Relaxed structures from a DFT study of an adlayer of tmm on Al-terminated RuAl(100)

They can include metastable forms and reference structures, such as a clean host or a free molecule. Learned potentials proposed many of the starting structures, and made any amorphous part.

A slab (Al48C4H6Ru36), relaxed in rev-vdW-DF2 with the first 48 atoms held:
94
Lattice="10.7907 0 0 -4.1503 9.9606 0 0 0 27.5" pbc="T T F"
Al 0 0 6
Al 4.15 0.83 6
Al 8.3 1.66 6
Al 1.66 2.49 6
Al 5.81 3.32 6
Al -0.83 4.15 6
Al 3.32 4.98 6
Al 7.471 5.81 6
Al 0.83 6.64 6
Al 4.98 7.471 6
Al -1.66 8.3 6
Al 2.49 9.131 6
Ru 2.075 0.415 7.496
Ru 6.225 1.245 7.496
Ru -0.415 2.075 7.496
Ru 3.735 2.905 7.496
Ru 7.886 3.735 7.496
Ru 1.245 4.565 7.496
Ru 5.395 5.395 7.496
Ru -1.245 6.225 7.496
Ru 2.905 7.056 7.496
Ru 7.055 7.886 7.496
Ru 0.415 8.716 7.496
Ru 4.565 9.546 7.496
Al 0 0 8.993
Al 4.15 0.83 8.993
Al 8.3 1.66 8.993
Al 1.66 2.49 8.993
Al 5.81 3.32 8.993
Al -0.83 4.15 8.993
Al 3.32 4.98 8.993
Al 7.471 5.81 8.993
Al 0.83 6.64 8.993
Al 4.98 7.471 8.993
Al -1.66 8.3 8.993
Al 2.49 9.131 8.993
Ru 2.075 0.415 10.489
Ru 6.225 1.245 10.489
Ru -0.415 2.075 10.489
Ru 3.735 2.905 10.489
Ru 7.886 3.735 10.489
Ru 1.245 4.565 10.489
Ru 5.395 5.395 10.489
Ru -1.245 6.225 10.489
Ru 2.905 7.056 10.489
Ru 7.055 7.886 10.489
Ru 0.415 8.716 10.489
Ru 4.565 9.546 10.489
Al 4.127 0.814 11.988
Al 8.295 1.662 11.957
Al 1.665 2.478 11.972
Al 5.808 3.31 11.964
Al -0.828 4.148 11.963
Al 3.318 4.995 11.97
Al 7.472 5.832 11.97
Al 0.838 6.658 11.981
Al 4.989 7.448 11.983
Al -1.648 8.312 11.995
Al 2.472 9.129 11.986
Al -4.135 9.959 11.986
Ru 6.212 1.228 13.526
Ru -0.408 2.06 13.515
Ru 3.727 2.904 13.515
Ru 7.886 3.746 13.499
Ru 1.244 4.566 13.511
Ru 5.399 5.384 13.511
Ru -1.232 6.225 13.523
Ru 4.569 9.517 13.45
Ru 2.029 0.406 13.589
Ru 2.925 7.095 13.555
Ru 7.037 7.915 13.56
Ru 0.454 8.729 13.593
Al 8.299 1.647 14.705
Al 4.134 0.838 14.811
Al 1.649 2.495 14.806
Al 5.814 3.311 14.778
Al -0.831 4.13 14.781
Al 3.321 4.995 14.767
Al 7.47 5.825 14.769
Al 0.859 6.641 14.801
Al -1.661 8.293 14.805
Al 4.997 7.417 14.951
Al 2.614 9.174 15.037
Al 6.505 9.956 15.033
C 4.975 7.536 17.082
C 3.301 9.352 17.075
C 5.799 9.864 17.074
C 4.689 8.931 17.172
H 7.273 0.435 17.369
H 9.702 0.935 17.36
H 4.182 6.852 17.403
H 5.977 7.221 17.396
H 2.617 8.677 17.61
H 6.693 9.516 17.613

A slab (Al48C8H12Ru36), relaxed in rev-vdW-DF2 with the first 48 atoms held:
104
Lattice="10.7907 0 0 -4.1503 9.9606 0 0 0 27.5" pbc="T T F"
Al 0 0 6
Al 4.15 0.83 6
Al 8.3 1.66 6
Al 1.66 2.49 6
Al 5.81 3.32 6
Al -0.83 4.15 6
Al 3.32 4.98 6
Al 7.471 5.81 6
Al 0.83 6.64 6
Al 4.98 7.471 6
Al -1.66 8.3 6
Al 2.49 9.131 6
Ru 2.075 0.415 7.496
Ru 6.225 1.245 7.496
Ru -0.415 2.075 7.496
Ru 3.735 2.905 7.496
Ru 7.886 3.735 7.496
Ru 1.245 4.565 7.496
Ru 5.395 5.395 7.496
Ru -1.245 6.225 7.496
Ru 2.905 7.056 7.496
Ru 7.055 7.886 7.496
Ru 0.415 8.716 7.496
Ru 4.565 9.546 7.496
Al 0 0 8.993
Al 4.15 0.83 8.993
Al 8.3 1.66 8.993
Al 1.66 2.49 8.993
Al 5.81 3.32 8.993
Al -0.83 4.15 8.993
Al 3.32 4.98 8.993
Al 7.471 5.81 8.993
Al 0.83 6.64 8.993
Al 4.98 7.471 8.993
Al -1.66 8.3 8.993
Al 2.49 9.131 8.993
Ru 2.075 0.415 10.489
Ru 6.225 1.245 10.489
Ru -0.415 2.075 10.489
Ru 3.735 2.905 10.489
Ru 7.886 3.735 10.489
Ru 1.245 4.565 10.489
Ru 5.395 5.395 10.489
Ru -1.245 6.225 10.489
Ru 2.905 7.056 10.489
Ru 7.055 7.886 10.489
Ru 0.415 8.716 10.489
Ru 4.565 9.546 10.489
Al 0.025 0.014 11.993
Al 4.123 0.789 12.006
Al 8.309 1.665 11.958
Al 1.671 2.463 11.986
Al 5.8 3.304 11.958
Al -0.852 4.147 11.975
Al 3.322 4.99 11.957
Al 7.489 5.838 11.969
Al 0.833 6.669 11.993
Al 4.986 7.449 11.975
Al -1.642 8.327 12.016
Al 2.461 9.13 11.986
Ru 1.215 4.559 13.437
Ru 4.571 9.515 13.437
Ru 6.214 1.223 13.514
Ru -0.375 2.089 13.538
Ru 3.719 2.886 13.514
Ru 7.873 3.744 13.484
Ru 5.409 5.387 13.483
Ru -1.197 6.224 13.547
Ru 2.903 7.098 13.538
Ru 7.037 7.928 13.546
Ru 2.016 0.45 13.652
Ru 0.471 8.674 13.653
Al 8.315 1.653 14.683
Al 3.309 4.991 14.683
Al 7.485 5.831 14.739
Al 4.143 0.818 14.819
Al 5.806 3.314 14.769
Al -1.663 8.295 14.813
Al -0.886 4.126 14.927
Al 4.981 7.409 14.926
Al 10.653 0.021 15.035
Al 1.647 2.618 15.035
Al 0.903 6.52 15.036
Al 2.615 9.168 15.036
C 1.542 3.325 17.069
C -0.78 4.166 17.055
C 1.051 5.825 17.074
C 4.979 7.52 17.055
C 3.31 9.342 17.07
C 5.807 9.847 17.074
C 0.617 4.441 17.159
C 4.696 8.916 17.159
H 7.286 0.424 17.37
H 9.71 0.91 17.388
H -1.106 3.173 17.383
H 2.573 3.564 17.369
H -1.459 4.968 17.368
H 2.091 5.989 17.387
H 4.186 6.837 17.382
H 5.979 7.2 17.366
H 1.181 2.431 17.599
H 0.375 6.514 17.601
H 2.624 8.665 17.6
H 6.704 9.487 17.599

A slab (Al48C8H12Ru36), relaxed in rev-vdW-DF2 with the first 48 atoms held:
104
Lattice="10.7907 0 0 -4.1503 9.9606 0 0 0 27.5" pbc="T T F"
Al 0 0 6
Al 4.15 0.83 6
Al 8.3 1.66 6
Al 1.66 2.49 6
Al 5.81 3.32 6
Al -0.83 4.15 6
Al 3.32 4.98 6
Al 7.471 5.81 6
Al 0.83 6.64 6
Al 4.98 7.471 6
Al -1.66 8.3 6
Al 2.49 9.131 6
Ru 2.075 0.415 7.496
Ru 6.225 1.245 7.496
Ru -0.415 2.075 7.496
Ru 3.735 2.905 7.496
Ru 7.886 3.735 7.496
Ru 1.245 4.565 7.496
Ru 5.395 5.395 7.496
Ru -1.245 6.225 7.496
Ru 2.905 7.056 7.496
Ru 7.055 7.886 7.496
Ru 0.415 8.716 7.496
Ru 4.565 9.546 7.496
Al 0 0 8.993
Al 4.15 0.83 8.993
Al 8.3 1.66 8.993
Al 1.66 2.49 8.993
Al 5.81 3.32 8.993
Al -0.83 4.15 8.993
Al 3.32 4.98 8.993
Al 7.471 5.81 8.993
Al 0.83 6.64 8.993
Al 4.98 7.471 8.993
Al -1.66 8.3 8.993
Al 2.49 9.131 8.993
Ru 2.075 0.415 10.489
Ru 6.225 1.245 10.489
Ru -0.415 2.075 10.489
Ru 3.735 2.905 10.489
Ru 7.886 3.735 10.489
Ru 1.245 4.565 10.489
Ru 5.395 5.395 10.489
Ru -1.245 6.225 10.489
Ru 2.905 7.056 10.489
Ru 7.055 7.886 10.489
Ru 0.415 8.716 10.489
Ru 4.565 9.546 10.489
Al 4.153 0.818 11.951
Al 8.322 1.667 11.963
Al 1.652 2.515 11.988
Al 5.808 3.343 11.963
Al -0.817 4.181 12.005
Al 3.317 4.957 11.984
Al 7.494 5.834 12.005
Al 0.806 6.608 12.003
Al 5.007 7.473 11.988
Al -1.681 8.266 12.002
Al 2.478 9.129 11.951
Al 6.62 9.949 11.984
Ru 2.044 0.403 13.442
Ru 2.907 7.022 13.442
Ru 6.236 1.262 13.469
Ru -0.379 2.072 13.54
Ru 3.719 2.894 13.5
Ru 7.896 3.751 13.519
Ru 5.379 5.428 13.54
Ru 0.389 8.677 13.521
Ru 4.56 9.527 13.5
Ru 1.275 4.557 13.603
Ru 7.036 7.91 13.602
Ru -1.2 6.293 13.67
Al 4.149 0.815 14.693
Al 2.476 9.124 14.692
Al 8.313 1.647 14.751
Al 5.793 3.327 14.751
Al -0.805 4.152 14.808
Al 7.462 5.834 14.808
Al 1.706 2.386 15.001
Al 3.346 4.916 14.952
Al 4.867 7.474 15
Al 6.571 9.959 14.952
Al 0.964 6.669 15.05
Al -1.685 8.435 15.05
C 1.871 1.721 17.048
C 4.189 7.374 17.047
C 0.053 0.051 17.083
C 3.351 5.053 17.083
C 1.688 6.879 17.074
C -1.771 9.183 17.074
C 1.448 0.336 17.158
C 3.075 6.45 17.158
H 2.912 1.904 17.347
H 3.955 8.406 17.344
H 10.165 0.853 17.396
H 2.557 4.38 17.42
H 4.353 4.737 17.395
H 1.523 7.928 17.359
H 6.38 9.019 17.419
H -0.739 9.436 17.359
H 1.188 2.407 17.572
H 1.008 6.216 17.63
H 5.086 7.012 17.572
H -2.119 8.299 17.63

A slab (Al48C8H12Ru36), relaxed in rev-vdW-DF2 with the first 48 atoms held:
104
Lattice="10.7907 0 0 -4.1503 9.9606 0 0 0 27.5" pbc="T T F"
Al 0 0 6
Al 4.15 0.83 6
Al 8.3 1.66 6
Al 1.66 2.49 6
Al 5.81 3.32 6
Al -0.83 4.15 6
Al 3.32 4.98 6
Al 7.471 5.81 6
Al 0.83 6.64 6
Al 4.98 7.471 6
Al -1.66 8.3 6
Al 2.49 9.131 6
Ru 2.075 0.415 7.496
Ru 6.225 1.245 7.496
Ru -0.415 2.075 7.496
Ru 3.735 2.905 7.496
Ru 7.886 3.735 7.496
Ru 1.245 4.565 7.496
Ru 5.395 5.395 7.496
Ru -1.245 6.225 7.496
Ru 2.905 7.056 7.496
Ru 7.055 7.886 7.496
Ru 0.415 8.716 7.496
Ru 4.565 9.546 7.496
Al 0 0 8.993
Al 4.15 0.83 8.993
Al 8.3 1.66 8.993
Al 1.66 2.49 8.993
Al 5.81 3.32 8.993
Al -0.83 4.15 8.993
Al 3.32 4.98 8.993
Al 7.471 5.81 8.993
Al 0.83 6.64 8.993
Al 4.98 7.471 8.993
Al -1.66 8.3 8.993
Al 2.49 9.131 8.993
Ru 2.075 0.415 10.489
Ru 6.225 1.245 10.489
Ru -0.415 2.075 10.489
Ru 3.735 2.905 10.489
Ru 7.886 3.735 10.489
Ru 1.245 4.565 10.489
Ru 5.395 5.395 10.489
Ru -1.245 6.225 10.489
Ru 2.905 7.056 10.489
Ru 7.055 7.886 10.489
Ru 0.415 8.716 10.489
Ru 4.565 9.546 10.489
Al 4.126 0.811 11.979
Al 8.293 1.675 11.956
Al 1.666 2.498 11.971
Al 5.814 3.328 11.972
Al -0.82 4.125 11.975
Al 3.33 5.004 11.994
Al 7.453 5.83 11.986
Al 0.851 6.656 11.991
Al 4.963 7.428 12.002
Al -1.656 8.318 11.98
Al 2.48 9.117 11.984
Al -4.135 9.949 11.975
Ru -1.232 6.199 13.442
Ru 4.569 9.513 13.443
Ru 6.21 1.228 13.499
Ru -0.407 2.045 13.491
Ru 3.74 2.906 13.509
Ru 7.901 3.787 13.524
Ru 1.223 4.599 13.539
Ru 2.026 0.417 13.56
Ru 5.442 5.396 13.575
Ru 2.866 7.09 13.608
Ru 7.018 7.897 13.555
Ru 0.467 8.707 13.579
Al 8.297 1.663 14.678
Al -1.661 8.284 14.715
Al 4.133 0.817 14.791
Al 1.646 2.512 14.774
Al 5.839 3.306 14.787
Al 3.319 4.991 14.774
Al -0.819 4.072 14.927
Al 7.592 5.874 15.011
Al 0.72 6.632 15.037
Al 4.971 7.416 14.965
Al 2.604 9.188 15.034
Al 6.516 9.951 15.022
C -0.858 4.179 17.058
C -2.491 6.031 17.051
C 0.014 6.493 17.076
C 4.911 7.559 17.096
C 3.303 9.43 17.06
C 5.822 9.856 17.062
C -1.113 5.58 17.151
C 4.676 8.963 17.163
H 7.312 0.527 17.326
H 9.763 0.932 17.363
H 9.118 3.514 17.367
H 0.13 3.839 17.389
H 4.081 6.909 17.398
H -2.638 7.079 17.352
H 5.888 7.205 17.436
H -0.216 7.522 17.387
H 7.6 5.372 17.587
H 0.901 6.115 17.605
H 2.599 8.796 17.621
H 6.703 9.471 17.598

A slab (Al48C8H12Ru36), relaxed in rev-vdW-DF2 with the first 48 atoms held:
104
Lattice="10.7907 0 0 -4.1503 9.9606 0 0 0 27.5" pbc="T T F"
Al 0 0 6
Al 4.15 0.83 6
Al 8.3 1.66 6
Al 1.66 2.49 6
Al 5.81 3.32 6
Al -0.83 4.15 6
Al 3.32 4.98 6
Al 7.471 5.81 6
Al 0.83 6.64 6
Al 4.98 7.471 6
Al -1.66 8.3 6
Al 2.49 9.131 6
Ru 2.075 0.415 7.496
Ru 6.225 1.245 7.496
Ru -0.415 2.075 7.496
Ru 3.735 2.905 7.496
Ru 7.886 3.735 7.496
Ru 1.245 4.565 7.496
Ru 5.395 5.395 7.496
Ru -1.245 6.225 7.496
Ru 2.905 7.056 7.496
Ru 7.055 7.886 7.496
Ru 0.415 8.716 7.496
Ru 4.565 9.546 7.496
Al 0 0 8.993
Al 4.15 0.83 8.993
Al 8.3 1.66 8.993
Al 1.66 2.49 8.993
Al 5.81 3.32 8.993
Al -0.83 4.15 8.993
Al 3.32 4.98 8.993
Al 7.471 5.81 8.993
Al 0.83 6.64 8.993
Al 4.98 7.471 8.993
Al -1.66 8.3 8.993
Al 2.49 9.131 8.993
Ru 2.075 0.415 10.489
Ru 6.225 1.245 10.489
Ru -0.415 2.075 10.489
Ru 3.735 2.905 10.489
Ru 7.886 3.735 10.489
Ru 1.245 4.565 10.489
Ru 5.395 5.395 10.489
Ru -1.245 6.225 10.489
Ru 2.905 7.056 10.489
Ru 7.055 7.886 10.489
Ru 0.415 8.716 10.489
Ru 4.565 9.546 10.489
Al 0.022 0.012 11.996
Al 4.125 0.81 12.01
Al 8.316 1.659 11.976
Al 1.638 2.458 11.998
Al 5.788 3.316 11.955
Al -0.828 4.144 11.959
Al 3.345 4.976 11.975
Al 7.48 5.816 11.956
Al 0.824 6.67 11.99
Al 4.967 7.488 11.971
Al -1.646 8.345 11.999
Al 2.488 9.091 11.994
Ru 6.228 1.205 13.442
Ru 1.276 4.567 13.442
Ru 3.681 2.893 13.548
Ru 7.881 3.719 13.482
Ru 5.407 5.411 13.485
Ru -1.232 6.248 13.504
Ru 2.875 7.013 13.539
Ru 7.067 7.897 13.51
Ru 4.542 9.58 13.541
Ru -0.444 2.067 13.562
Ru 0.444 8.714 13.613
Ru 2.115 0.487 13.662
Al 5.79 3.305 14.677
Al -0.83 4.163 14.71
Al 4.965 7.482 14.742
Al 10.783 0.006 14.807
Al 7.481 5.794 14.763
Al -1.641 8.316 14.813
Al 3.385 4.981 14.937
Al 4.281 0.879 15.045
Al 8.19 1.673 15
Al 1.592 2.608 15.045
Al 0.835 6.525 15.009
Al 2.519 9.05 14.966
C 7.502 1.617 17.041
C 0.891 5.771 17.038
C 5.007 1.094 17.071
C 1.451 3.289 17.084
C 3.237 4.997 17.065
C 2.537 9.247 17.092
C 6.397 0.681 17.157
C 1.847 4.681 17.154
H 7.253 2.652 17.317
H -0.14 5.494 17.301
H 4.831 2.14 17.36
H 0.417 3.092 17.397
H 3.936 4.231 17.422
H 3.524 6.013 17.359
H 1.745 8.579 17.444
H 3.541 8.941 17.409
H 4.332 0.423 17.622
H 8.401 1.278 17.577
H 2.154 2.616 17.597
H 1.204 6.657 17.61

A slab (Al48C12H18Ru36), relaxed in rev-vdW-DF2 with the first 48 atoms held:
114
Lattice="10.7907 0 0 -4.1503 9.9606 0 0 0 27.5" pbc="T T F"
Al 0 0 6
Al 4.15 0.83 6
Al 8.3 1.66 6
Al 1.66 2.49 6
Al 5.81 3.32 6
Al -0.83 4.15 6
Al 3.32 4.98 6
Al 7.471 5.81 6
Al 0.83 6.64 6
Al 4.98 7.471 6
Al -1.66 8.3 6
Al 2.49 9.131 6
Ru 2.075 0.415 7.496
Ru 6.225 1.245 7.496
Ru -0.415 2.075 7.496
Ru 3.735 2.905 7.496
Ru 7.886 3.735 7.496
Ru 1.245 4.565 7.496
Ru 5.395 5.395 7.496
Ru -1.245 6.225 7.496
Ru 2.905 7.056 7.496
Ru 7.055 7.886 7.496
Ru 0.415 8.716 7.496
Ru 4.565 9.546 7.496
Al 0 0 8.993
Al 4.15 0.83 8.993
Al 8.3 1.66 8.993
Al 1.66 2.49 8.993
Al 5.81 3.32 8.993
Al -0.83 4.15 8.993
Al 3.32 4.98 8.993
Al 7.471 5.81 8.993
Al 0.83 6.64 8.993
Al 4.98 7.471 8.993
Al -1.66 8.3 8.993
Al 2.49 9.131 8.993
Ru 2.075 0.415 10.489
Ru 6.225 1.245 10.489
Ru -0.415 2.075 10.489
Ru 3.735 2.905 10.489
Ru 7.886 3.735 10.489
Ru 1.245 4.565 10.489
Ru 5.395 5.395 10.489
Ru -1.245 6.225 10.489
Ru 2.905 7.056 10.489
Ru 7.055 7.886 10.489
Ru 0.415 8.716 10.489
Ru 4.565 9.546 10.489
Al 0.018 0.003 11.978
Al 4.134 0.787 11.993
Al 8.305 1.687 11.978
Al 1.653 2.499 11.981
Al 5.829 3.323 11.978
Al -0.847 4.107 11.993
Al 3.324 5.007 11.977
Al 7.464 5.819 11.981
Al 0.849 6.643 11.978
Al 4.964 7.428 11.993
Al -1.656 8.328 11.978
Al 2.483 9.14 11.981
Ru 3.749 2.877 13.434
Ru -1.231 6.197 13.434
Ru 4.579 9.518 13.434
Ru 6.188 1.255 13.526
Ru 1.207 4.576 13.526
Ru 7.017 7.896 13.526
Ru 2.031 0.463 13.578
Ru -0.352 2.052 13.556
Ru 7.842 3.784 13.578
Ru 5.458 5.372 13.555
Ru 2.861 7.104 13.577
Ru 0.478 8.693 13.555
Al 8.3 1.663 14.683
Al 3.32 4.983 14.681
Al -1.66 8.303 14.681
Al 4.141 0.754 14.934
Al -0.84 4.075 14.935
Al 4.97 7.394 14.934
Al 1.782 2.57 15.011
Al 5.71 3.299 15.023
Al 7.592 5.891 15.011
Al 0.73 6.619 15.023
Al 2.612 9.21 15.011
Al 6.54 9.938 15.023
C 2.498 2.775 17.043
C -2.482 6.098 17.043
C 3.33 9.416 17.044
C 4.081 0.884 17.064
C 3.865 2.291 17.143
C 5.019 3.173 17.061
C -0.9 4.206 17.064
C -1.115 5.613 17.142
C 0.038 6.495 17.061
C 4.907 7.52 17.063
C 4.696 8.928 17.143
C 5.851 9.808 17.062
H 7.361 0.511 17.327
H 2.375 3.831 17.327
H -2.605 7.154 17.325
H 3.239 0.247 17.363
H 5.051 0.515 17.41
H 9.804 0.882 17.379
H 9.05 3.569 17.364
H 0.071 3.839 17.411
H 4.818 4.208 17.375
H 4.063 6.886 17.359
H 5.876 7.148 17.411
H -0.162 7.531 17.373
H 1.79 2.142 17.601
H 5.895 2.771 17.594
H 7.6 5.465 17.601
H 0.914 6.093 17.594
H 2.621 8.785 17.603
H 6.727 9.403 17.592

A slab (Al48C12H18Ru36), relaxed in rev-vdW-DF2 with the first 48 atoms held:
114
Lattice="10.7907 0 0 -4.1503 9.9606 0 0 0 27.5" pbc="T T F"
Al 0 0 6
Al 4.15 0.83 6
Al 8.3 1.66 6
Al 1.66 2.49 6
Al 5.81 3.32 6
Al -0.83 4.15 6
Al 3.32 4.98 6
Al 7.471 5.81 6
Al 0.83 6.64 6
Al 4.98 7.471 6
Al -1.66 8.3 6
Al 2.49 9.131 6
Ru 2.075 0.415 7.496
Ru 6.225 1.245 7.496
Ru -0.415 2.075 7.496
Ru 3.735 2.905 7.496
Ru 7.886 3.735 7.496
Ru 1.245 4.565 7.496
Ru 5.395 5.395 7.496
Ru -1.245 6.225 7.496
Ru 2.905 7.056 7.496
Ru 7.055 7.886 7.496
Ru 0.415 8.716 7.496
Ru 4.565 9.546 7.496
Al 0 0 8.993
Al 4.15 0.83 8.993
Al 8.3 1.66 8.993
Al 1.66 2.49 8.993
Al 5.81 3.32 8.993
Al -0.83 4.15 8.993
Al 3.32 4.98 8.993
Al 7.471 5.81 8.993
Al 0.83 6.64 8.993
Al 4.98 7.471 8.993
Al -1.66 8.3 8.993
Al 2.49 9.131 8.993
Ru 2.075 0.415 10.489
Ru 6.225 1.245 10.489
Ru -0.415 2.075 10.489
Ru 3.735 2.905 10.489
Ru 7.886 3.735 10.489
Ru 1.245 4.565 10.489
Ru 5.395 5.395 10.489
Ru -1.245 6.225 10.489
Ru 2.905 7.056 10.489
Ru 7.055 7.886 10.489
Ru 0.415 8.716 10.489
Ru 4.565 9.546 10.489
Al 0.014 0.015 11.981
Al 4.134 0.801 12.008
Al 8.313 1.645 11.967
Al 1.638 2.458 11.989
Al 5.786 3.329 11.954
Al -0.828 4.162 11.955
Al 3.353 4.991 11.983
Al 7.486 5.79 11.967
Al 0.841 6.679 12.014
Al 4.954 7.487 11.99
Al -1.634 8.349 12.004
Al 2.463 9.075 12.014
Ru 6.227 1.201 13.436
Ru 1.286 4.572 13.433
Ru 7.078 7.862 13.434
Ru -0.45 2.077 13.533
Ru 3.676 2.895 13.523
Ru 7.882 3.702 13.466
Ru 5.421 5.456 13.512
Ru -1.251 6.284 13.523
Ru 4.525 9.554 13.534
Ru 2.127 0.465 13.63
Ru 2.927 7.022 13.594
Ru 0.38 8.693 13.663
Al 5.787 3.321 14.652
Al -0.833 4.183 14.679
Al 6.635 9.954 14.712
Al 3.41 4.976 14.949
Al 7.496 5.732 14.912
Al 4.271 0.885 15.036
Al 8.196 1.658 14.993
Al 1.588 2.581 15.009
Al 0.835 6.517 15.012
Al 5.095 7.535 14.992
Al -1.761 8.317 15.039
Al 2.489 9.047 14.97
C 7.521 1.587 17.032
C 0.874 5.719 17.033
C 7.423 5.854 17.036
C 5.847 7.756 17.022
C 6.378 0.692 17.146
C 5.003 1.156 17.053
C 1.427 3.234 17.051
C 1.824 4.625 17.139
C 3.215 4.942 17.07
C 7.211 7.264 17.134
C -2.43 8.144 17.08
C 2.461 9.249 17.096
H 4.868 2.216 17.312
H 7.313 2.625 17.327
H 6.575 5.221 17.326
H -0.158 5.441 17.292
H 5.738 8.818 17.292
H 0.391 3.034 17.356
H 3.908 4.176 17.436
H 8.385 5.479 17.405
H 3.484 5.956 17.387
H 1.628 8.616 17.422
H 3.439 8.899 17.44
H -2.626 9.172 17.414
H 4.307 0.528 17.631
H 8.405 1.206 17.568
H 2.127 2.556 17.564
H 1.187 6.596 17.619
H 5.143 7.144 17.605
H -1.543 7.726 17.579

A slab (Al48C12H18Ru36), relaxed in rev-vdW-DF2 with the first 48 atoms held:
114
Lattice="10.7907 0 0 -4.1503 9.9606 0 0 0 27.5" pbc="T T F"
Al 0 0 6
Al 4.15 0.83 6
Al 8.3 1.66 6
Al 1.66 2.49 6
Al 5.81 3.32 6
Al -0.83 4.15 6
Al 3.32 4.98 6
Al 7.471 5.81 6
Al 0.83 6.64 6
Al 4.98 7.471 6
Al -1.66 8.3 6
Al 2.49 9.131 6
Ru 2.075 0.415 7.496
Ru 6.225 1.245 7.496
Ru -0.415 2.075 7.496
Ru 3.735 2.905 7.496
Ru 7.886 3.735 7.496
Ru 1.245 4.565 7.496
Ru 5.395 5.395 7.496
Ru -1.245 6.225 7.496
Ru 2.905 7.056 7.496
Ru 7.055 7.886 7.496
Ru 0.415 8.716 7.496
Ru 4.565 9.546 7.496
Al 0 0 8.993
Al 4.15 0.83 8.993
Al 8.3 1.66 8.993
Al 1.66 2.49 8.993
Al 5.81 3.32 8.993
Al -0.83 4.15 8.993
Al 3.32 4.98 8.993
Al 7.471 5.81 8.993
Al 0.83 6.64 8.993
Al 4.98 7.471 8.993
Al -1.66 8.3 8.993
Al 2.49 9.131 8.993
Ru 2.075 0.415 10.489
Ru 6.225 1.245 10.489
Ru -0.415 2.075 10.489
Ru 3.735 2.905 10.489
Ru 7.886 3.735 10.489
Ru 1.245 4.565 10.489
Ru 5.395 5.395 10.489
Ru -1.245 6.225 10.489
Ru 2.905 7.056 10.489
Ru 7.055 7.886 10.489
Ru 0.415 8.716 10.489
Ru 4.565 9.546 10.489
Al 7.473 5.797 11.941
Al -1.664 8.325 11.947
Al 4.17 0.87 12.015
Al 8.271 1.62 12.006
Al 1.688 2.53 12.002
Al 5.778 3.275 12.008
Al -0.827 4.147 11.952
Al 3.289 4.959 12.012
Al 0.861 6.639 11.982
Al 4.951 7.484 11.994
Al 2.534 9.158 12.022
Al 6.64 9.941 11.975
Ru -0.408 2.043 13.433
Ru 5.362 5.369 13.437
Ru 0.456 8.744 13.44
Ru 2.068 0.474 13.521
Ru 7.858 3.691 13.489
Ru -1.218 6.241 13.454
Ru 7.029 7.87 13.472
Ru 1.232 4.603 13.557
Ru 2.905 7.06 13.581
Ru 4.603 9.53 13.591
Ru 6.238 1.273 13.661
Ru 3.718 2.875 13.651
Al -0.856 4.147 14.695
Al 7.484 5.796 14.668
Al -1.669 8.322 14.656
Al -4.115 9.896 14.936
Al 4.142 0.736 15.029
Al 8.415 1.682 15.013
Al 1.546 2.516 15.006
Al 5.803 3.405 15.029
Al 3.264 4.971 14.967
Al 0.785 6.754 14.99
Al 5.023 7.352 14.99
Al 2.566 9.145 14.98
C 9.156 1.953 17.031
C 5.325 6.631 17.014
C 0.46 7.463 17.008
C 4.173 0.013 17.055
C -0.023 0.083 17.061
C -0.261 1.489 17.135
C 0.874 2.386 17.051
C 5.781 4.122 17.053
C 3.475 4.997 17.093
C 4.876 5.252 17.14
C 0.92 8.838 17.142
C 2.322 9.085 17.103
H -0.609 7.324 17.231
H 9.02 3.015 17.287
H 6.822 4.347 17.325
H 6.39 6.78 17.25
H -1.016 9.754 17.333
H 0.665 3.418 17.366
H 3.147 4.011 17.439
H 2.825 5.812 17.426
H 2.966 8.266 17.437
H 5.788 9.398 17.368
H -3.199 9.694 17.422
H 6.796 0.108 17.461
H 4.546 0.892 17.605
H 8.463 1.332 17.619
H 1.766 1.992 17.563
H 5.417 3.243 17.607
H 1.058 6.763 17.611
H 4.714 7.319 17.616
